Relaxed surfaces of SiSn4Te5 (R3m)

Miller indices refer to the conventional cell with roughly a = 4.4 Å, c = 54.6 Å. A slab's termination, or an adsorbate's site, needn't be the most stable one. Unless it was free, the lattice is the bulk crystal's, which may come from another functional.

A (1 0 -1 10) slab (4 Si, 16 Sn and 20 Te atoms), relaxed in r2SCAN+rVV10 with the first 20 atoms held:
40
Lattice="4.3751 0 0 0 22.289 0 0 0 24.0162" pbc="T T F"
Sn 2.188 2.636 10.337
Sn 2.188 7.203 10.262
Te 0 9.326 10.334
Te 0 4.754 10.413
Si 2.188 11.495 10.376
Sn 2.188 20.359 10.411
Te 0 0.188 10.487
Sn 2.188 15.795 10.484
Te 0 13.351 10.632
Te 0 17.914 10.56
Sn 0 9.35 13.384
Sn 0 0.217 13.533
Sn 0 4.783 13.459
Te 2.188 6.901 13.535
Te 2.188 11.473 13.456
Si 0 13.642 13.498
Te 2.188 2.335 13.609
Sn 0 17.942 13.606
Te 2.188 20.061 13.682
Te 2.188 15.498 13.754
Te 2.188 2.485 7.323
Te 2.188 7.135 7.275
Sn 0 5.09 7.412
Te 2.188 20.194 7.395
Sn 0 0.453 7.478
Te 2.188 15.666 7.452
Te 2.188 11.188 7.558
Sn 0 13.654 7.631
Sn 0 18.166 7.553
Si 0 9.476 7.656
Te 0 13.609 16.33
Sn 2.188 11.609 16.428
Si 2.188 15.886 16.429
Sn 2.188 7.117 16.496
Te 0 9.136 16.468
Te 0 0.01 16.641
Sn 2.188 2.588 16.573
Te 0 4.605 16.566
Te 0 17.617 16.633
Sn 2.188 20.281 16.642

A (10-17) slab (8 Si, 32 Sn and 40 Te atoms), relaxed in r2SCAN+rVV10 with the first 30 atoms held:
80
Lattice="8.7503 0 0 -2.1876 20.3825 0 0 0 27.936" pbc="T T F"
Te 0 7.894 11.719
Te 4.375 7.894 11.719
Sn 2.188 10.333 11.947
Sn 6.563 10.333 11.947
Te 0 12.415 12.346
Te 4.375 12.415 12.346
Sn 2.188 14.856 12.573
Sn 6.563 14.856 12.573
Te 0 16.937 12.972
Te 4.375 16.937 12.972
Sn 2.188 19.381 13.198
Sn 6.563 19.381 13.198
Te 2.188 1.086 13.595
Te 6.563 1.086 13.595
Si 0 3.222 13.968
Si 4.375 3.222 13.968
Te 2.188 5.017 14.506
Te 6.563 5.017 14.506
Sn 0 7.455 14.734
Sn 4.375 7.455 14.734
Te 2.188 9.537 15.133
Te 6.563 9.537 15.133
Sn 0 11.977 15.361
Sn 4.375 11.977 15.361
Te 2.188 14.058 15.76
Te 6.563 14.058 15.76
Sn 0 16.499 15.987
Sn 4.375 16.499 15.987
Te 2.188 18.581 16.386
Te 6.563 18.581 16.386
Si 0 0.06 7.627
Te 2.112 1.633 7.803
Te 6.632 1.63 7.801
Sn -0.007 3.917 8.034
Sn 4.375 4.177 8.071
Te 6.565 6.147 8.309
Te 2.185 6.151 8.306
Sn 0.003 8.55 8.798
Sn 4.364 8.467 8.769
Te 2.2 10.614 8.963
Te 6.554 10.621 8.959
Sn -0.02 13.022 9.407
Sn 4.389 13.044 9.412
Te 2.186 15.132 9.567
Te 6.571 15.135 9.577
Sn 0.042 17.562 10.025
Sn 4.316 17.567 10.024
Te 2.192 19.705 10.238
Te 6.562 19.679 10.242
Si 2.205 1.503 10.494
Si 6.51 1.489 10.49
Te 4.371 3.299 10.935
Te 0.001 3.324 10.989
Sn 2.154 5.742 11.306
Sn 6.587 5.748 11.304
Sn 2.215 0.651 16.709
Sn 6.534 0.651 16.707
Te 4.375 2.728 16.95
Te 0 2.766 17.017
Si 2.068 4.948 17.5
Si 6.678 4.95 17.499
Te -0.001 6.72 17.742
Te 4.375 6.666 17.722
Sn 2.198 9.341 18.11
Sn 6.553 9.337 18.111
Te -0.002 11.321 18.424
Te 4.377 11.331 18.426
Sn 2.184 13.852 18.718
Sn 6.568 13.856 18.712
Te 0.006 15.871 19.045
Te 4.37 15.867 19.046
Sn 2.192 18.294 19.317
Sn 6.562 18.317 19.337
Te -0.009 20.35 19.79
Te 4.385 20.348 19.79
Sn 0.003 2.176 19.891
Sn 4.376 2.426 19.922
Te 2.225 4.509 20.243
Te 6.525 4.511 20.243
Si 4.376 6.118 20.319

A (10-14) slab (3 Si, 12 Sn and 15 Te atoms), relaxed in r2SCAN+rVV10 with the first 10 atoms held:
30
Lattice="4.3751 0 0 0 19.0474 0 0 0 24.6147" pbc="T T F"
Sn 2.188 7.289 10.829
Te 2.188 16.943 10.793
Si 0 18.978 11.543
Te 0 9.265 11.595
Sn 2.188 11.626 12.256
Te 2.188 1.6 12.394
Te 0 13.602 13.022
Sn 0 3.957 13.055
Sn 2.188 15.965 13.682
Te 2.188 5.935 13.821
Te 0 16.046 7.262
Sn 0 6.111 7.401
Te 2.188 8.046 7.824
Si 2.188 17.562 8.11
Sn 0 10.505 8.892
Te 0 0.69 8.963
Te 2.188 12.529 9.305
Sn 2.188 2.705 9.472
Sn 0 14.901 9.914
Te 0 5.047 10.152
Te 0 17.912 14.387
Sn 0 8.259 14.77
Si 2.188 1.126 15.097
Te 2.188 10.417 15.348
Te 0 2.669 15.813
Sn 0 12.511 15.752
Te 2.188 14.897 16.734
Sn 2.188 5.302 16.767
Sn 0 16.845 17.134
Te 0 7.162 17.48
